Relaxed structures from a DFT study of antisite disorder in Al3Zr (I4/mmm); D023 structure, long-range order parameter 0.00, where 1 is ordered and 0 random

They can include metastable forms, forms that only their symmetry keeps from distorting, and reference structures, such as a clean host or a free molecule. Many lattices were held, and may come from another functional. Learned potentials proposed many of the starting structures, and made any amorphous part.

A periodic cell (156 Al and 52 Zr atoms), relaxed in PBEsol with the lattice free:
208
Lattice="-8.383 -12.3431 0.0114 12.6729 -8.2941 0.0068 -0.0031 -0.014 16.3867" pbc="T T T"
Al -0.153 -10.334 0.012
Al 8.47 -10.187 0.036
Zr -0.364 -6.006 0.012
Al -2.315 -3.956 0.042
Zr -6.167 -12.407 0.114
Al 0.028 -2.122 0.1
Al 6.345 -8.027 0.227
Al 4.15 -6.334 0.168
Zr 2.238 -4.183 0.313
Zr -3.985 -14.5 0.481
Zr 6.335 -4.501 0.457
Zr 2.087 -18.391 1.939
Zr 4.242 -20.601 2.014
Al 4.354 -16.501 1.974
Zr 6.45 -14.385 2.04
Al -6.3 -10.251 2.043
Al -2.136 -10.288 2.002
Al 2.098 -10.267 2.031
Al 6.375 -10.216 2.038
Al -0.163 -8.282 1.969
Al 8.454 -8.228 2.019
Zr 2.291 -14.437 2.056
Al 0.141 -12.353 2.1
Zr 4.358 -12.274 2.052
Al 8.376 -12.244 2.127
Al 10.508 -10.291 2.103
Al 4.109 -8.365 2.145
Al 1.852 -6.315 2.15
Al 0.186 -16.307 2.187
Al -1.758 -14.311 2.158
Al -4.149 -12.18 2.155
Al -4.158 -8.278 2.168
Al -2.218 -6.209 2.159
Al -0.162 -4.116 2.161
Al 2.096 -2.009 2.28
Al 4.154 -4.379 2.481
Al 6.181 -6.411 2.551
Al -3.942 -14.349 3.918
Al -1.864 -16.455 3.966
Al 0.056 -10.369 4.042
Al 8.414 -10.312 4.045
Al 4.255 -18.475 4.085
Al 4.4 -14.38 4.148
Al 2.222 -12.422 4.102
Al -1.905 -12.327 4.09
Al -2.02 -8.323 4.077
Al 1.947 -8.325 4.079
Zr 10.429 -8.11 4.095
Al 3.991 -6.625 4.147
Al -0.091 -6.304 4.147
Al 1.847 -4.274 4.062
Al -2.237 -4.096 4.066
Zr 6.42 -16.545 4.187
Al 0.192 -14.394 4.242
Al 6.375 -12.342 4.177
Al 4.281 -10.388 4.209
Al -4.086 -10.23 4.192
Al 6.269 -8.525 4.193
Al -4.199 -6.186 4.184
Al 8.539 -6.046 4.17
Zr -0.054 -2.041 4.205
Zr 2.288 -16.38 4.302
Al -6.34 -12.226 4.282
Zr 4.236 -4.342 5.727
Zr 6.308 -6.293 5.895
Al 2.258 -2.334 5.855
Al -1.965 -14.549 6.041
Al -4.023 -12.362 5.975
Zr 2.097 -10.417 6.126
Al 8.433 -8.207 6.104
Al 2.021 -6.261 6.117
Al -2.161 -6.222 6.116
Al -0.176 -4.239 6.07
Al 0.113 -16.49 6.223
Zr 10.351 -10.429 6.158
Zr -1.817 -10.335 6.167
Al -6.372 -10.204 6.236
Al 4.307 -8.467 6.206
Al -4.113 -8.313 6.23
Al 12.382 -8.195 6.193
Al 2.242 -18.456 6.258
Al 6.49 -14.442 6.297
Al 2.171 -14.288 6.347
Al 0.073 -12.474 6.26
Al 8.367 -12.502 6.276
Al 6.427 -10.44 6.292
Al 0.11 -8.23 6.253
Zr 4.327 -16.29 6.363
Al 4.337 -12.428 6.353
Zr -6.367 -12.585 7.788
Zr -4.156 -14.591 7.927
Al -0.026 -2.209 7.929
Al 4.24 -6.247 8.013
Al 2.169 -4.263 8.011
Al 6.308 -4.257 7.982
Al -1.995 -12.604 8.142
Al 8.459 -6.097 8.146
Zr -4.079 -10.537 8.227
Al 4.308 -10.275 8.244
Al 2.266 -8.313 8.157
Al 10.417 -8.33 8.216
Zr 6.501 -8.161 8.204
Al 0.089 -6.162 8.16
Zr -2.141 -4.213 8.249
Al 0.106 -14.478 8.257
Al 8.41 -10.419 8.288
Al 0.15 -10.3 8.312
Zr 2.21 -16.461 8.356
Al 6.354 -12.438 8.442
Al 2.248 -12.215 8.402
Zr -2.063 -8.136 8.367
Zr 4.182 -18.705 8.477
Zr 6.472 -16.559 8.458
Al 8.386 -14.426 8.461
Al 4.431 -14.397 8.569
Al 2.069 -2.216 9.984
Al 0.022 -0.367 10.033
Al -6.196 -10.891 10.085
Al -1.97 -10.458 10.147
Al 0.057 -4.117 10.117
Al 2.2 -14.259 10.24
Al 0.056 -12.437 10.206
Al 10.557 -10.405 10.222
Al 0.177 -8.192 10.213
Al 2.117 -6.152 10.202
Al 4.123 -4.168 10.154
Al 2.035 -18.649 10.343
Al 0.123 -16.57 10.269
Zr -1.957 -14.76 10.336
Zr -4.039 -12.752 10.305
Al 8.433 -12.343 10.339
Al 6.431 -10.173 10.317
Al 8.498 -8.264 10.332
Zr 4.331 -8.1 10.253
Al -2.007 -6.061 10.292
Al 6.37 -6.008 10.273
Al 2.236 -10.17 10.367
Al -4.099 -8.213 10.419
Al 4.201 -16.437 10.491
Zr 4.321 -12.182 10.464
Zr 6.438 -14.519 10.877
Al 6.398 -17.171 11.769
Al 4.355 -18.949 11.905
Al -4.171 -10.564 11.982
Al -1.944 -8.247 12.032
Al 2.107 -4.088 12.113
Al -0.013 -2.177 12.131
Al 2.009 -16.489 12.225
Al -6.258 -12.685 12.164
Al -1.93 -12.374 12.225
Al -0.004 -10.307 12.226
Al 10.611 -8.418 12.238
Al -4.2 -14.722 12.34
Al 0.117 -14.473 12.272
Al 2.088 -12.235 12.297
Al 8.522 -10.235 12.283
Al 8.451 -6.215 12.343
Al -3.948 -5.909 12.348
Al -2.11 -3.938 12.301
Al 4.084 -14.231 12.401
Zr 1.996 -8.117 12.416
Al 6.42 -8.08 12.354
Al 4.183 -6.112 12.395
Zr -0.061 -5.949 12.368
Al 6.301 -4.315 12.445
Al 6.434 -12.152 12.511
Zr 4.332 -10.107 12.528
Zr 4.424 -16.656 13.727
Zr -4.251 -8.38 13.749
Al 6.41 -14.497 14.026
Al 2.23 -18.63 14.099
Zr -2.067 -14.397 14.212
Al 2.047 -14.435 14.2
Zr -4.225 -12.367 14.153
Al 0.055 -12.341 14.237
Al -6.274 -10.427 14.221
Zr 0.096 -0.217 14.197
Al 4.214 -12.234 14.305
Al 8.576 -12.18 14.308
Al -2.176 -10.408 14.309
Al 1.999 -10.228 14.314
Al 8.528 -8.212 14.282
Al -2.265 -6.14 14.283
Al -0.1 -16.565 14.385
Al 10.547 -10.291 14.373
Al 6.501 -10.01 14.412
Zr -0.355 -8.316 14.359
Al 4.148 -8.008 14.393
Zr 2.052 -5.825 14.37
Al -0.02 -3.831 14.404
Al 6.327 -6.24 14.479
Al 2.351 -2.307 14.506
Al 4.415 -4.182 14.619
Zr 4.252 -14.518 16.02
Al 2.156 -16.505 16.067
Zr 4.233 -18.494 16.198
Al 8.455 -14.388 16.171
Zr 6.524 -12.328 16.218
Al -2.491 -8.198 16.244
Al 8.554 -6.299 16.229
Zr 6.579 -16.513 16.275
Zr 0.028 -14.41 16.32
Zr 2.09 -12.236 16.315
Al -4.197 -10.337 16.273
Zr 4.303 -10.108 16.28
Al 10.548 -8.274 16.31
Al -2.218 -12.346 16.371
Zr 1.926 -8.204 16.357

A periodic cell (156 Al and 52 Zr atoms), relaxed in PBEsol with the lattice free:
208
Lattice="11.2965 1.9349 9.1823 2.1318 12.6072 -8.819 -10.8826 9.0585 8.8474" pbc="T T T"
Al 2.596 12.377 -7.242
Zr 0.501 14.001 -6.438
Al 4.567 11.802 -5.646
Al 1.927 11.351 -4.67
Al -0.802 11.943 -4.699
Al 3.246 13.751 -4.484
Al 0.006 9.409 -4.377
Al -1.826 14.504 -4.301
Al 0.791 6.932 -3.687
Zr 0.665 13.837 -3.181
Zr 4.114 11.491 -2.748
Al -2.967 17.172 -2.657
Al 2.241 9.168 -2.454
Al 2.494 16.195 -2.469
Al 0.227 11.118 -2.191
Al -2.041 12.678 -2.19
Al 4.641 14.228 -2.201
Zr 9.592 14.086 -2.124
Al 4.422 7.556 -1.898
Al 6.903 12.817 -1.793
Zr -0.548 8.382 -1.645
Al -1.461 15.168 -1.577
Al 1.888 5.749 -1.546
Al 2.381 13.229 -1.167
Al -4.011 19.162 -1.148
Al -6.338 17.908 -0.611
Zr -4.294 13.587 -0.404
Al 4.396 9.638 -0.308
Zr -2.358 10.439 -0.336
Al -0.54 5.953 -0.246
Zr -1.578 17.858 -0.161
Zr 0.995 15.724 -0.144
Al 11.686 14.525 0.047
Al 1.905 7.827 0.081
Zr -0.268 12.937 0.059
Al 4.085 15.278 0.107
Al -4.052 16.411 0.133
Zr 1.784 10.667 0.165
Zr 4.718 12.398 0.156
Al 3.035 17.643 0.244
Al -2.807 7.434 0.322
Al 7.322 11.186 0.444
Al 9.41 13.012 0.465
Zr 3.765 5.234 0.602
Zr 0.417 3.682 0.922
Zr 6.907 14.326 0.879
Al -1.852 15.029 0.975
Al 2.299 13.53 1.391
Al -7.315 18.977 1.645
Al 4.356 7.862 1.728
Al -2.597 12.496 1.654
Zr -4.429 18.727 1.725
Zr 2.364 1.936 1.805
Zr -0.599 7.868 1.807
Al -0.581 10.629 1.869
Zr -6.417 16.276 1.909
Zr 0.722 18.193 1.892
Al 1.411 5.977 1.979
Al 11.766 12.408 2.118
Zr -1.973 5.119 2.18
Zr -5.167 11.272 2.175
Al 5.247 16.777 2.212
Al 6.749 9.144 2.342
Al 3.96 10.62 2.296
Zr -1.68 20.147 2.348
Al 8.949 7.297 2.426
Al -2.89 9.492 2.389
Al -4.156 14.54 2.371
Al 9.167 14.791 2.478
Al 0.295 14.862 2.489
Al 6.129 12.105 2.639
Al 2.574 16.201 2.63
Al -2.128 16.985 2.607
Al 4.68 3.616 2.698
Al 4.449 14.154 2.664
Zr 6.302 6.052 2.782
Al 10.958 9.326 2.849
Zr 1.929 8.745 2.863
Al 1.446 11.696 2.922
Zr 8.948 11.786 2.99
Al -8.805 17.451 3.144
Al -6.442 13.731 3.557
Al 6.83 14.726 3.63
Al -0.173 3.367 3.72
Al -4.38 5.179 3.73
Al 3.326 6.265 3.694
Al -2.246 11.481 4.017
Al -2.424 7.22 4.073
Zr -1.784 14.406 4.332
Al 7.055 17.556 4.282
Al -6.229 18.227 4.333
Al 2.491 18.443 4.336
Zr 4.186 1.395 4.422
Al -4.209 20.041 4.417
Al 2.482 3.734 4.466
Zr 0.29 6.047 4.596
Zr 4.691 8.681 4.563
Zr -0.499 9.405 4.556
Al 8.327 5.332 4.736
Al 7.394 7.832 4.695
Al 6.793 10.7 4.723
Al -4.245 12.874 4.73
Zr 2.266 14.019 4.675
Al -7.466 15.756 4.738
Zr 0.437 16.589 4.713
Al 5.02 19.396 4.69
Al -2.139 21.552 4.719
Al 6.382 3.404 4.752
Al -6.234 6.903 4.848
Al 10.407 6.98 4.805
Zr -9.052 13.268 4.82
Zr -4.402 16.064 4.797
Zr -4.229 9.492 4.882
Zr 4.416 16.314 4.946
Zr -1.945 18.455 4.9
Al 9.359 9.615 4.997
Al 2.702 10.796 5.019
Al -6.621 11.503 4.961
Zr 0.402 20.383 5.017
Al 4.943 12.968 5.114
Al 0.173 12.21 5.156
Zr -2.339 4.297 5.414
Al 5.165 5.91 5.52
Al 1.834 8.203 5.555
Al 8.938 12.172 5.893
Al 6.907 15.374 6.035
Al -3.671 6.936 6.38
Al 2.376 5.586 6.54
Al -6.632 9.17 6.474
Zr -6.269 13.807 6.633
Al 0.053 14.415 6.731
Al -1.953 16.337 6.676
Al 2.864 19.802 6.67
Al 9.146 3.763 6.756
Zr -2.045 11.942 6.791
Al -3.441 14.309 6.839
Al 6.125 17.838 6.794
Al -2.102 9.146 6.884
Al 4.948 10.606 6.863
Al 2.139 16.345 6.922
Zr -4.252 18.63 6.87
Al 8.942 7.735 6.981
Al -4.783 11.32 6.959
Al 0.238 18.319 7.045
Zr 4.59 3.532 7.12
Al 6.259 7.999 7.076
Al 0.342 10.296 7.09
Al 2.446 12.538 7.087
Al -1.8 20.244 7.071
Al 11.138 5.78 7.219
Al 3.668 8.084 7.2
Al 7.761 10.287 7.197
Al 6.99 5.315 7.317
Al 4.29 14.584 7.333
Al -1.048 5.824 7.377
Al 6.555 12.92 7.357
Al -8.43 12.222 7.728
Al 0.672 21.101 7.776
Al -10.315 10.307 8.154
Zr 0.848 7.817 8.325
Al 4.175 17.207 8.348
Zr -4.591 8.889 8.445
Al 2.669 10.265 8.508
Al 3.07 21.86 8.54
Al 0.226 12.36 8.579
Zr -4.436 16.132 8.743
Al -7.945 8.504 8.841
Al 7.203 3.168 8.873
Al -2.107 7.654 8.934
Al -2.242 17.778 8.857
Al 3.316 6.139 8.964
Al -6.257 11.323 9.035
Al 9.113 5.243 9.114
Al -4.272 13.222 9.112
Al 1.858 14.508 9.114
Al 4.914 8.864 9.275
Al 6.319 11.15 9.342
Zr -1.538 14.419 9.254
Al 4.002 12.543 9.388
Al 0.276 16.77 9.357
Zr 2.166 19.006 9.447
Al 5.309 4.702 9.648
Al 6.983 7.076 9.605
Zr -1.951 10.647 9.58
Al -0.623 19.605 9.564
Al 4.536 15.248 10.123
Al 0.875 10.009 10.348
Al -6.309 8.995 10.808
Al 1.535 6.91 10.984
Al -0.987 8.389 11.143
Al -4.36 10.588 11.166
Al -0.241 12.285 11.208
Al 7.339 4.976 11.289
Al 4.716 6.892 11.325
Al -2.842 12.831 11.363
Al 2.467 16.68 11.366
Zr 6.346 9.398 11.516
Al 0.49 14.821 11.516
Al 3.238 9.118 11.579
Al 3.084 13.527 11.805
Al 1.719 11.133 12.698
Al 4.438 11.231 12.7
Al -2.023 10.518 12.765
Al 0.859 8.665 13.115
Al 0.074 13.229 13.725
Al 2.31 12.303 14.994
Zr -0.062 10.567 15.053
Al 2.633 9.31 15.166

A periodic cell (156 Al and 52 Zr atoms), relaxed in PBEsol with the lattice free:
208
Lattice="-12.8845 3.8369 -0.1553 -4.23 -15.1653 -0.1149 0.242 0.0634 17.4963" pbc="T T T"
Al -15.141 -7.467 -0.187
Zr -6.164 0.059 -0.08
Al -2.127 -7.463 0.021
Al -8.594 -2.081 0.016
Al -4.157 -1.96 -0.041
Al -12.71 -1.796 0.006
Al -8.373 2.058 0.028
Al -6.402 -7.58 0.106
Al -4.287 -5.774 0.098
Zr -10.676 -4.251 0.08
Al -10.455 -0.013 0.075
Al -4.219 -9.426 0.313
Al -8.634 -9.022 0.528
Al -15.145 -10.001 0.961
Al -4.452 -14.993 1.78
Al -6.632 -12.769 1.787
Al -12.697 -11.097 1.815
Al -6.32 -2.127 1.84
Zr -10.693 2.163 1.833
Al -10.586 -13.104 1.864
Al -11.849 -6.32 1.922
Al -8.729 -11.088 2.034
Zr -14.9 -5.59 2.031
Al -12.885 -3.711 2.008
Zr -2.028 -1.946 2.041
Zr -8.315 -0.078 2.029
Al -10.842 -9.09 2.113
Al -13.68 -8.19 2.062
Zr -9.058 -6.762 2.114
Al -8.506 -3.837 2.053
Zr -10.767 -1.917 2.14
Al -4.238 0.12 2.089
Zr -2.071 -5.595 2.172
Al -4.122 -3.663 2.207
Zr -4.084 -11.713 2.316
Zr -6.186 -5.45 2.287
Al -12.702 0.176 2.295
Zr -6.372 -9.321 2.355
Al -4.182 -7.488 2.395
Al -10.658 -4.409 3.493
Al -16.34 -9.907 3.936
Al -10.688 -11.308 4.026
Al -8.729 -13.154 4.095
Al -14.291 -11.64 4.083
Al -6.322 -0.374 4.133
Zr -2.052 0.643 4.135
Al -8.08 1.728 4.142
Al -6.419 -11.468 4.174
Al -6.27 -3.402 4.187
Al -8.831 -2.063 4.243
Al -12.791 -1.747 4.205
Al -4.176 -9.531 4.341
Al -12.585 -9.336 4.311
Zr -8.811 -9.229 4.289
Al -14.939 -7.587 4.316
Al -13.05 -5.541 4.303
Al -3.824 -1.704 4.285
Zr -12.761 2.401 4.263
Al -2.148 -7.451 4.376
Al -6.416 -7.384 4.427
Al -4.077 -5.446 4.394
Al -1.856 -3.67 4.395
Zr -10.581 0.268 4.418
Al -10.692 -7.089 4.477
Al -8.301 -5.358 4.492
Zr -4.225 -11.752 6.235
Al -13.136 -3.608 6.227
Al -6.796 -12.964 6.311
Al -12.525 -11.638 6.274
Al -8.956 -11.272 6.346
Zr -14.606 -9.789 6.299
Zr -6.48 -9.503 6.341
Al -15.116 -5.722 6.345
Al -10.823 -5.053 6.253
Al -6.038 -2.046 6.31
Al -8.407 -0.253 6.307
Al -6.327 1.641 6.318
Al -4.443 -14.63 6.402
Zr -4.179 -7.507 6.435
Al -12.832 -7.322 6.372
Al -10.752 -1.929 6.408
Al -4.101 -0.051 6.43
Al -10.744 -9.128 6.459
Zr -6.198 -5.222 6.462
Al -3.76 -3.546 6.544
Al -1.843 -1.531 6.538
Zr -12.862 0.152 6.517
Al -8.445 -7.247 6.576
Al -2.087 -5.608 6.618
Al -8.478 -3.542 6.558
Al -10.856 2.325 6.58
Al -15.061 -7.699 8.258
Al -13.036 -5.425 8.276
Zr -8.74 -13.277 8.434
Al -8.387 1.473 8.428
Al -10.958 -11.331 8.52
Zr -8.724 -9.413 8.527
Al -12.631 -8.954 8.487
Al -6.323 -7.426 8.539
Zr -10.667 -6.881 8.513
Zr -6.323 -0.383 8.514
Al -10.824 0.194 8.482
Zr -4.307 -9.598 8.569
Al -2.243 -7.537 8.567
Al -4.14 -5.427 8.616
Al -6.353 -3.281 8.623
Zr -12.746 -2.018 8.581
Al -8.824 -1.74 8.64
Al -2.044 0.384 8.563
Al -12.747 2.352 8.604
Al -8.19 -5.417 8.703
Al -10.51 -3.915 8.688
Zr -6.239 -11.738 8.751
Zr -14.063 -11.326 8.836
Al -1.94 -3.692 8.808
Al -3.852 -1.678 8.782
Al -3.803 -13.723 8.897
Zr -15.074 -5.709 10.427
Al -6.518 -9.452 10.482
Al -4.402 -7.561 10.6
Al -8.439 -7.431 10.629
Zr -8.572 -11.692 10.681
Zr -10.977 -9.48 10.727
Al -14.476 -9.107 10.747
Zr -6.052 -5.197 10.693
Zr -12.573 -4.082 10.738
Al -10.689 -1.866 10.651
Al -6.819 1.916 10.678
Al -4.091 -11.537 10.797
Al -12.528 -7.071 10.813
Zr -12.832 0.196 10.831
Al -10.081 1.424 10.758
Zr -2.107 -5.862 10.909
Al -1.928 -1.411 10.873
Al -8.088 -0.437 10.899
Al -4.37 0.283 10.899
Al -10.19 -5.501 11.031
Al -8.28 -3.394 11.036
Al -5.863 -2.029 10.965
Zr -5.983 -13.693 11.07
Al -3.674 -3.57 11.1
Zr -12.084 3.398 11.218
Al -13.119 -11.456 11.464
Al -6.21 -11.362 12.455
Zr -8.477 -9.583 12.648
Al -6.367 -7.707 12.659
Al -10.654 -11.612 12.819
Al -14.728 -4.061 12.775
Al -12.814 -2.081 12.806
Al -4.164 -9.222 12.851
Al -10.377 -7.518 12.918
Zr -14.786 -7.079 12.927
Al -10.739 -0.318 12.864
Al -3.81 -13.284 13.004
Zr -8.141 -5.65 12.975
Al -10.332 -3.51 12.99
Al -8.177 -13.119 13.096
Al -12.725 -9.209 13.064
Zr -4.174 -6.009 13.138
Al -5.974 0.188 13.12
Al -12.327 -5.462 13.183
Al -1.992 -3.982 13.183
Al -6.045 -3.682 13.219
Al -3.94 -1.719 13.162
Zr -8.478 1.415 13.21
Al -8.214 -1.576 13.281
Al -1.667 -0.079 13.42
Al -12.809 1.639 13.46
Al -14.807 -11.692 13.643
Al -6.26 -9.812 14.552
Zr -5.976 -12.861 14.939
Al -10.601 -9.381 14.854
Al -10.3 -5.658 15.017
Al -12.537 -11.272 15.093
Al -8.481 -11.145 15.104
Zr -14.889 -9.21 15.092
Al -12.693 -7.332 15.053
Al -2.066 -6.175 15.053
Al -12.868 -0.57 15.068
Al -10.524 -13.138 15.176
Al -6.169 -5.761 15.168
Al -14.633 -5.331 15.186
Zr -8.24 -3.665 15.209
Al -10.546 1.045 15.152
Al -3.915 -10.81 15.315
Zr -8.201 -7.869 15.336
Al -3.93 -3.986 15.25
Al -12.428 -3.598 15.35
Al -5.909 -1.848 15.251
Al -4 0.239 15.26
Al -4.154 -15.049 15.413
Al -2.024 -1.963 15.389
Al -10.368 -1.824 15.436
Al -4.352 -7.828 15.466
Al -8.068 -0.121 15.57
Al -14.76 -11.744 16.585
Al -12.662 -9.247 17.032
Al -10.548 -7.439 17.145
Zr -12.674 1.522 17.062
Al -8.309 -12.898 17.219
Al -4.238 -12.851 17.213
Zr -6.412 -10.785 17.21
Al -12.844 -5.6 17.157
Al -5.99 -3.75 17.235
Zr -10.344 -10.929 17.265
Al -7.958 -5.537 17.275
Al -2.01 -4.006 17.306
Zr -2.121 0.298 17.385
